Relaxed crystal structures

GaMo3O6 (R-3m), relaxed in r2SCAN:
{"group": "R-3m", "cell": {"a": 2.853, "c": 54.913}, "sites": [["Ga", "3a", 0, 0, 0], ["Mo", "3b", 0, 0, 0.5], ["Mo", "6c", 0, 0, 0.3995], ["O", "6c", 0, 0, 0.0438], ["O", "6c", 0, 0, 0.0877], ["O", "6c", 0, 0, 0.1451]]}

GaMo3O6 (C2/m), relaxed in r2SCAN:
{"group": "C2/m", "cell": {"a": 23.244, "b": 2.932, "c": 8.711, "beta": 110.38}, "sites": [["Mo", "4i", 0.0585, 0.5, -0.0008], ["Mo", "4i", -0.0308, 0, -0.2326], ["Mo", "4i", 0.202, 0, -0.0423], ["O", "4i", 0.1181, 0, -0.0109], ["O", "4i", 0.0289, 0.5, -0.2612], ["O", "4i", -0.0913, 0.5, -0.2446], ["O", "4i", -0.0692, 0, -0.4986], ["O", "4i", 0.1625, 0.5, -0.2152], ["O", "4i", 0.2249, 0.5, 0.1263], ["Ga", "4i", 0.0872, 0.5, -0.3729]]}

GaMo3O6 (R-3), relaxed in r2SCAN:
{"group": "R-3", "cell": {"a": 7.744, "c": 13.771}, "sites": [["Mo", "18f", 0.2276, 0.1839, 0.0755], ["O", "18f", 0.0279, 0.2213, 0.1628], ["O", "18f", 0.4261, 0.1702, -0.0094], ["Ga", "6c", 0, 0, 0.41]]}

GaMo3O6 (P-1), relaxed in r2SCAN:
{"group": "P-1", "cell": {"a": 6.419, "b": 6.443, "c": 6.424, "alpha": 96.99, "beta": 72.45, "gamma": 89.91}, "sites": [["Mo", "2i", 0.2713, -0.1086, 0.0134], ["Mo", "2i", 0.1072, 0.2744, 0.003], ["Mo", "2i", -0.11, 0.0408, 0.313], ["O", "2i", 0.397, 0.1774, 0.0074], ["O", "2i", -0.1774, 0.4001, -0.0027], ["O", "2i", 0.1824, -0.0675, 0.3395], ["O", "2i", -0.3826, 0.1498, 0.3109], ["O", "2i", 0.0085, 0.3287, 0.3268], ["O", "2i", -0.2105, -0.2476, 0.3213], ["Ga", "2i", 0.2983, 0.4432, 0.4525]]}

GaMo3O6 (P-1), relaxed in r2SCAN:
{"group": "P-1", "cell": {"a": 11.72, "b": 5.878, "c": 8.743, "alpha": 90.23, "beta": 109.84, "gamma": 81.58}, "sites": [["Mo", "2i", 0.1165, 0.213, 0.0036], ["Mo", "2i", 0.1165, 0.7165, -0.0068], ["Mo", "2i", -0.0627, 0.0403, -0.2333], ["Mo", "2i", -0.0626, 0.4948, -0.2333], ["Mo", "2i", 0.4043, -0.1057, -0.0489], ["Mo", "2i", 0.393, 0.3644, -0.0532], ["O", "2i", 0.2363, -0.0668, -0.0149], ["O", "2i", 0.2384, 0.4262, -0.0092], ["O", "2i", 0.0669, 0.2301, -0.2593], ["O", "2i", 0.0518, 0.7342, -0.263], ["O", "2i", -0.1936, 0.3057, -0.2355], ["O", "2i", -0.1742, 0.801, -0.2444], ["O", "2i", -0.1398, 0.048, -0.497], ["O", "2i", -0.1393, 0.5307, -0.4969], ["O", "2i", 0.3229, 0.1641, -0.2274], ["O", "2i", 0.3258, 0.6568, -0.213], ["O", "2i", 0.4483, 0.1129, 0.1287], ["O", "2i", 0.4538, 0.6138, 0.1018], ["Ga", "2i", 0.1693, 0.2026, -0.3872], ["Ga", "2i", 0.172, 0.7021, -0.3658]]}

GaMo3O6 (R-3), relaxed in r2SCAN:
{"group": "R-3", "cell": {"a": 7.742, "c": 14.254}, "sites": [["Mo", "18f", 0.2093, 0.1904, 0.0778], ["O", "18f", 0.0238, 0.2075, 0.1765], ["O", "18f", 0.4168, 0.1761, -0.0021], ["Ga", "6c", 0, 0, 0.2762]]}

GaMo3O6 (R-3), no spin, relaxed in r2SCAN:
{"group": "R-3", "cell": {"a": 7.704, "c": 14.349}, "sites": [["Ga", "6c", 0, 0, 0.2239], ["Mo", "18f", 0.0182, 0.2069, 0.4223], ["O", "18f", 0.0237, 0.207, 0.6771], ["O", "18f", 0.0818, 0.5083, 0.8313]]}

GaMo3O6 (R3), relaxed in r2SCAN:
{"group": "R3", "cell": {"a": 7.798, "c": 13.82}, "sites": [["Mo", "9b", 0.2218, 0.1934, 0.0778], ["Mo", "9b", -0.2091, -0.1924, -0.0745], ["O", "9b", 0.0241, 0.2052, 0.1771], ["O", "9b", -0.0254, -0.2251, -0.1591], ["O", "9b", 0.4183, 0.1571, 0.0048], ["O", "9b", -0.4182, -0.166, 0.0048], ["Ga", "3a", 0, 0, 0.2788], ["Ga", "3a", 0, 0, 0.588]]}

GaMo3O6 (C2/m), relaxed in r2SCAN:
{"group": "C2/m", "cell": {"a": 19.971, "b": 2.94, "c": 8.633, "beta": 110.81}, "sites": [["Mo", "4i", 0.0677, 0.5, 0.1019], ["Mo", "4i", -0.0301, 0, 0.1824], ["Mo", "4i", 0.157, 0.5, 0.7252], ["Ga", "4i", 0.2187, 0.5, 0.338], ["O", "4i", 0.1502, 0, 0.2316], ["O", "4i", 0.0371, 0.5, 0.3004], ["O", "4i", -0.108, 0.5, 0.0894], ["O", "4i", -0.0851, 0, 0.3561], ["O", "4i", 0.2282, 0, 0.8178], ["O", "4i", 0.2105, 0.5, 0.5582]]}

GaMo3O6 (P-1), relaxed in r2SCAN:
{"group": "P-1", "cell": {"a": 5.857, "b": 7.669, "c": 21.994, "alpha": 95.61, "beta": 90.04, "gamma": 101.13}, "sites": [["Ga", "2i", 0.0044, 0.0144, 0.0778], ["Ga", "2i", 0.1269, 0.4992, 0.1469], ["Ga", "2i", 0.3763, 0.5055, 0.8462], ["Ga", "2i", 0.4935, 0.9779, 0.9137], ["Mo", "2i", 0.0314, 0.1066, 0.3312], ["Mo", "2i", 0.0331, 0.1396, 0.7663], ["Mo", "2i", 0.1108, 0.5352, 0.5664], ["Mo", "2i", 0.1789, 0.6415, 0.9972], ["Mo", "2i", 0.1848, 0.8317, 0.7717], ["Mo", "2i", 0.2031, 0.8085, 0.336], ["Mo", "2i", 0.2703, 0.1684, 0.2283], ["Mo", "2i", 0.2966, 0.1942, 0.6626], ["Mo", "2i", 0.3468, 0.4688, 0.4369], ["Mo", "2i", 0.3605, 0.3516, 0.0016], ["Mo", "2i", 0.4668, 0.864, 0.235], ["Mo", "2i", 0.4728, 0.8913, 0.6727], ["O", "2i", 0.0098, 0.0371, 0.1642], ["O", "2i", 0.0203, 0.0886, 0.609], ["O", "2i", 0.0548, 0.2207, 0.955], ["O", "2i", 0.0799, 0.3564, 0.4904], ["O", "2i", 0.0814, 0.3146, 0.2809], ["O", "2i", 0.0829, 0.333, 0.7085], ["O", "2i", 0.1202, 0.4567, 0.0609], ["O", "2i", 0.149, 0.6227, 0.8299], ["O", "2i", 0.155, 0.6048, 0.3946], ["O", "2i", 0.1838, 0.7425, 0.6172], ["O", "2i", 0.1851, 0.7298, 0.1791], ["O", "2i", 0.2197, 0.8643, 0.9433], ["O", "2i", 0.2898, 0.1345, 0.0563], ["O", "2i", 0.3143, 0.2581, 0.386], ["O", "2i", 0.3189, 0.2711, 0.8193], ["O", "2i", 0.3387, 0.3755, 0.1705], ["O", "2i", 0.3538, 0.4138, 0.5999], ["O", "2i", 0.3845, 0.5244, 0.9335], ["O", "2i", 0.3966, 0.6247, 0.5143], ["O", "2i", 0.4183, 0.6687, 0.2907], ["O", "2i", 0.4239, 0.6997, 0.7286], ["O", "2i", 0.4436, 0.7863, 0.0548], ["O", "2i", 0.4809, 0.9171, 0.3889], ["O", "2i", 0.4853, 0.9434, 0.8284]]}

GaMo3O6 (P-1), no spin, relaxed in r2SCAN:
{"group": "P-1", "cell": {"a": 5.876, "b": 7.616, "c": 21.626, "alpha": 94.82, "beta": 89.38, "gamma": 101.19}, "sites": [["Ga", "2i", 0.0004, 0.0113, 0.0796], ["Ga", "2i", 0.1195, 0.4939, 0.1491], ["Ga", "2i", 0.384, 0.5105, 0.8438], ["Ga", "2i", 0.4979, 0.9816, 0.9116], ["Mo", "2i", 0.0057, 0.0996, 0.3399], ["Mo", "2i", 0.0433, 0.1486, 0.7616], ["Mo", "2i", 0.1445, 0.5363, 0.5469], ["Mo", "2i", 0.1791, 0.6418, 0.997], ["Mo", "2i", 0.1956, 0.8395, 0.7678], ["Mo", "2i", 0.1859, 0.7838, 0.3401], ["Mo", "2i", 0.2586, 0.1592, 0.2321], ["Mo", "2i", 0.3147, 0.2142, 0.6552], ["Mo", "2i", 0.3232, 0.456, 0.4457], ["Mo", "2i", 0.3605, 0.3511, 0.0018], ["Mo", "2i", 0.4567, 0.8548, 0.2397], ["Mo", "2i", 0.4855, 0.8982, 0.6644], ["O", "2i", 0.001, 0.0318, 0.1673], ["O", "2i", 0.0378, 0.1129, 0.6042], ["O", "2i", 0.0574, 0.2229, 0.9544], ["O", "2i", 0.0491, 0.3067, 0.4895], ["O", "2i", 0.0658, 0.3032, 0.2848], ["O", "2i", 0.0989, 0.3495, 0.7036], ["O", "2i", 0.1168, 0.4534, 0.0619], ["O", "2i", 0.158, 0.6292, 0.8277], ["O", "2i", 0.1379, 0.5708, 0.3984], ["O", "2i", 0.2089, 0.7666, 0.6127], ["O", "2i", 0.1767, 0.7233, 0.1828], ["O", "2i", 0.2231, 0.8673, 0.9421], ["O", "2i", 0.2869, 0.1314, 0.0576], ["O", "2i", 0.2967, 0.2318, 0.388], ["O", "2i", 0.3259, 0.2769, 0.8158], ["O", "2i", 0.3305, 0.3691, 0.1728], ["O", "2i", 0.3681, 0.4319, 0.5973], ["O", "2i", 0.3882, 0.5274, 0.9324], ["O", "2i", 0.4385, 0.6559, 0.5089], ["O", "2i", 0.4059, 0.6502, 0.2959], ["O", "2i", 0.4384, 0.7122, 0.7252], ["O", "2i", 0.44, 0.7834, 0.0557], ["O", "2i", 0.4572, 0.8917, 0.3946], ["O", "2i", 0.4937, 0.9505, 0.8251]]}

GaMo3O6 (P1), relaxed in r2SCAN:
{"group": "P1", "cell": {"a": 5.84, "b": 7.693, "c": 21.898, "alpha": 96.39, "beta": 90.1, "gamma": 100.97}, "sites": [["Ga", "1a", 0.0044, 0.0144, 0.08], ["Ga", "1a", 0.5028, 0.0105, 0.0871], ["Ga", "1a", 0.125, 0.4937, 0.1471], ["Ga", "1a", 0.623, 0.4894, 0.1533], ["Ga", "1a", 0.7553, 0.0305, 0.822], ["Ga", "1a", 0.2586, 0.036, 0.8163], ["Ga", "1a", 0.6377, 0.5583, 0.7502], ["Ga", "1a", 0.1366, 0.5518, 0.7442], ["Mo", "1a", 0.2701, 0.1678, 0.2304], ["Mo", "1a", 0.8157, 0.1676, 0.2305], ["Mo", "1a", 0.4672, 0.8626, 0.2369], ["Mo", "1a", 0.9663, 0.8581, 0.2357], ["Mo", "1a", 0.0319, 0.1093, 0.3342], ["Mo", "1a", 0.5289, 0.1112, 0.33], ["Mo", "1a", 0.2049, 0.8119, 0.3387], ["Mo", "1a", 0.7051, 0.809, 0.34], ["Mo", "1a", 0.3486, 0.4743, 0.4407], ["Mo", "1a", 0.8932, 0.4726, 0.4363], ["Mo", "1a", 0.1009, 0.5219, 0.5702], ["Mo", "1a", 0.654, 0.5178, 0.566], ["Mo", "1a", 0.8118, 0.3374, 0.0024], ["Mo", "1a", 0.3564, 0.3372, 0.0024], ["Mo", "1a", 0.6615, 0.6484, 0.9976], ["Mo", "1a", 0.1612, 0.6435, 1.0004], ["Mo", "1a", 0.0987, 0.3971, 0.9015], ["Mo", "1a", 0.5997, 0.4019, 0.8985], ["Mo", "1a", 0.9475, 0.7049, 0.8961], ["Mo", "1a", 0.4038, 0.705, 0.8962], ["Mo", "1a", 0.9618, 0.9002, 0.6708], ["Mo", "1a", 0.3019, 0.1745, 0.6615], ["Mo", "1a", 0.7799, 0.1742, 0.6648], ["Mo", "1a", 0.4835, 0.8939, 0.6692], ["O", "1a", 0.009, 0.0342, 0.167], ["O", "1a", 0.5139, 0.052, 0.1736], ["O", "1a", 0.3386, 0.3736, 0.1723], ["O", "1a", 0.8507, 0.3745, 0.1724], ["O", "1a", 0.1846, 0.725, 0.1811], ["O", "1a", 0.6801, 0.7238, 0.1829], ["O", "1a", 0.0816, 0.3154, 0.2837], ["O", "1a", 0.5762, 0.3, 0.2739], ["O", "1a", 0.4196, 0.6703, 0.2934], ["O", "1a", 0.9185, 0.668, 0.2941], ["O", "1a", 0.1587, 0.6106, 0.3978], ["O", "1a", 0.6474, 0.5901, 0.4034], ["O", "1a", 0.3123, 0.2625, 0.3886], ["O", "1a", 0.8197, 0.2619, 0.3856], ["O", "1a", 0.4831, 0.9219, 0.3921], ["O", "1a", 0.9816, 0.9159, 0.3942], ["O", "1a", 0.0783, 0.3557, 0.4929], ["O", "1a", 0.9189, 0.6408, 0.5138], ["O", "1a", 0.3941, 0.6192, 0.52], ["O", "1a", 0.6051, 0.3724, 0.4878], ["O", "1a", 0.9439, 0.7771, 0.0535], ["O", "1a", 0.4447, 0.7765, 0.0551], ["O", "1a", 0.7755, 0.1262, 0.0593], ["O", "1a", 0.2888, 0.1288, 0.0603], ["O", "1a", 0.1123, 0.449, 0.0606], ["O", "1a", 0.6174, 0.4673, 0.066], ["O", "1a", 0.052, 0.2104, 0.9581], ["O", "1a", 0.5483, 0.1949, 0.9476], ["O", "1a", 0.7082, 0.8333, 0.9405], ["O", "1a", 0.2117, 0.8482, 0.9504], ["O", "1a", 0.9836, 0.9165, 0.8401], ["O", "1a", 0.4712, 0.9129, 0.8392], ["O", "1a", 0.8167, 0.2679, 0.845], ["O", "1a", 0.3161, 0.2703, 0.844], ["O", "1a", 0.6479, 0.5955, 0.8372], ["O", "1a", 0.1427, 0.5756, 0.8318], ["O", "1a", 0.0794, 0.3174, 0.7121], ["O", "1a", 0.5765, 0.3227, 0.7176], ["O", "1a", 0.9147, 0.6748, 0.7244], ["O", "1a", 0.4191, 0.6734, 0.7234], ["O", "1a", 0.7462, 0.0063, 0.7343], ["O", "1a", 0.2517, 0.9995, 0.7297], ["O", "1a", 0.6905, 0.74, 0.618], ["O", "1a", 0.1764, 0.7412, 0.6223], ["O", "1a", 0.8379, 0.383, 0.6117], ["O", "1a", 0.3527, 0.398, 0.6047], ["O", "1a", 0.0118, 0.0763, 0.607], ["O", "1a", 0.5184, 0.062, 0.603]]}

GaMo3O6 (R-3), relaxed in r2SCAN:
{"group": "R-3", "cell": {"a": 7.774, "c": 27.794}, "sites": [["Mo", "18f", -0.2129, -0.1863, 0.2879], ["Mo", "18f", 0.218, 0.1906, 0.211], ["O", "18f", -0.0276, -0.2103, 0.3384], ["O", "18f", 0.023, 0.2224, 0.1697], ["O", "18f", -0.4201, -0.1678, 0.2486], ["O", "18f", 0.4237, 0.178, 0.2539], ["Ga", "6c", 0, 0, 0.046], ["Ga", "6c", 0, 0, 0.3885]]}

GaMo3O6 (P1), relaxed in r2SCAN:
{"group": "P1", "cell": {"a": 5.049, "b": 5.077, "c": 6.842, "alpha": 79.51, "beta": 81.92, "gamma": 60.29}, "sites": [["Ga", "1a", 0, 0, 0], ["Mo", "1a", 0.3141, 0.538, 0.5672], ["Mo", "1a", 0.6087, 0.825, 0.5641], ["Mo", "1a", 0.891, 0.2619, 0.5518], ["O", "1a", 0.2492, 0.1596, 0.7173], ["O", "1a", 0.2756, 0.9238, 0.3952], ["O", "1a", 0.5946, 0.4882, 0.7757], ["O", "1a", 0.6211, 0.2195, 0.393], ["O", "1a", 0.9174, 0.8602, 0.7175], ["O", "1a", 0.9639, 0.5818, 0.3867]]}
